Relaxed surfaces of La2Se3 (Pnma)

Miller indices refer to the conventional cell with roughly a = 11.6 Å, b = 4.3 Å, c = 11.3 Å. A slab's termination, or an adsorbate's site, needn't be the most stable one. Unless it was free, the lattice is the bulk crystal's, which may come from another functional.

A (100) slab (8 La and 12 Se atoms), relaxed in r2SCAN+rVV10:
20
Lattice="4.2653 0 0 0 11.3049 0 0 0 26.7851" pbc="T T F"
Se 1.066 3.639 7.764
La 3.199 5.34 8.505
Se 3.199 0.483 9.042
Se 1.066 7.291 9.646
La 1.066 1.949 10.374
La 3.199 9.302 10.51
Se 3.199 4.16 11.12
Se 1.066 10.679 12.006
La 1.066 5.764 12.663
Se 3.199 7.916 13.158
Se 1.066 2.264 13.628
La 3.199 0.112 14.122
Se 3.199 5.027 14.779
Se 1.066 9.813 15.665
La 1.066 3.649 16.275
La 3.199 7.601 16.412
Se 3.199 1.639 17.139
Se 1.066 6.135 17.744
La 1.066 10.992 18.28
Se 3.199 9.291 19.021

A (100) slab with CO added as an adsorbate (1 C, 16 La, 1 O and 24 Se atoms), relaxed in r2SCAN+rVV10 with the first 20 atoms held:
42
Lattice="8.5306 0 0 0 11.3049 0 0 0 26.7851" pbc="T T F"
Se 1.066 3.639 6.514
Se 5.332 3.639 6.514
La 3.199 5.34 7.255
La 7.464 5.34 7.255
Se 3.199 0.483 7.792
Se 7.464 0.483 7.792
Se 1.066 7.291 8.396
Se 5.332 7.291 8.396
La 1.066 1.949 9.124
La 5.332 1.949 9.124
La 3.199 9.302 9.26
La 7.464 9.302 9.26
Se 3.199 4.16 9.87
Se 7.464 4.16 9.87
Se 1.066 10.679 10.756
Se 5.332 10.679 10.756
La 1.066 5.764 11.413
La 5.332 5.764 11.413
Se 3.199 7.916 11.908
Se 7.464 7.916 11.908
Se 1.067 2.263 12.382
Se 5.332 2.262 12.381
La 3.195 0.108 12.875
La 7.469 0.108 12.875
Se 3.198 5.028 13.529
Se 7.467 5.028 13.529
Se 1.067 9.814 14.422
Se 5.333 9.813 14.416
La 1.067 3.651 15.027
La 5.333 3.653 15.025
La 3.193 7.604 15.154
La 7.472 7.605 15.155
Se 3.203 1.645 15.895
Se 7.463 1.644 15.895
Se 1.067 6.137 16.498
Se 5.333 6.143 16.487
La 5.334 10.995 17.022
La 1.068 11.02 17.072
Se 3.213 9.282 17.775
Se 7.456 9.284 17.78
C 1.085 10.534 19.856
O 1.093 10.096 20.895

A (100) slab with CO added as an adsorbate (1 C, 16 La, 1 O and 24 Se atoms), relaxed in r2SCAN+rVV10 with the first 20 atoms held:
42
Lattice="8.5306 0 0 0 11.3049 0 0 0 26.7851" pbc="T T F"
Se 1.066 3.639 6.514
Se 5.332 3.639 6.514
La 3.199 5.34 7.255
La 7.464 5.34 7.255
Se 3.199 0.483 7.792
Se 7.464 0.483 7.792
Se 1.066 7.291 8.396
Se 5.332 7.291 8.396
La 1.066 1.949 9.124
La 5.332 1.949 9.124
La 3.199 9.302 9.26
La 7.464 9.302 9.26
Se 3.199 4.16 9.87
Se 7.464 4.16 9.87
Se 1.066 10.679 10.756
Se 5.332 10.679 10.756
La 1.066 5.764 11.413
La 5.332 5.764 11.413
Se 3.199 7.916 11.908
Se 7.464 7.916 11.908
Se 1.06 2.266 12.377
Se 5.337 2.266 12.376
La 3.197 0.115 12.879
La 7.467 0.106 12.875
Se 3.197 5.025 13.525
Se 7.465 5.03 13.531
Se 1.067 9.821 14.425
Se 5.334 9.818 14.426
La 1.064 3.647 15.023
La 5.333 3.65 15.021
La 3.193 7.604 15.135
La 7.465 7.607 15.159
Se 3.202 1.623 15.834
Se 7.461 1.641 15.907
Se 1.072 6.139 16.489
Se 5.322 6.144 16.484
La 1.057 11.003 17.079
La 5.341 10.995 17.051
Se 3.202 9.267 17.787
Se 7.455 9.283 17.788
C 2.878 0.733 19.018
O 3.862 1.032 19.505
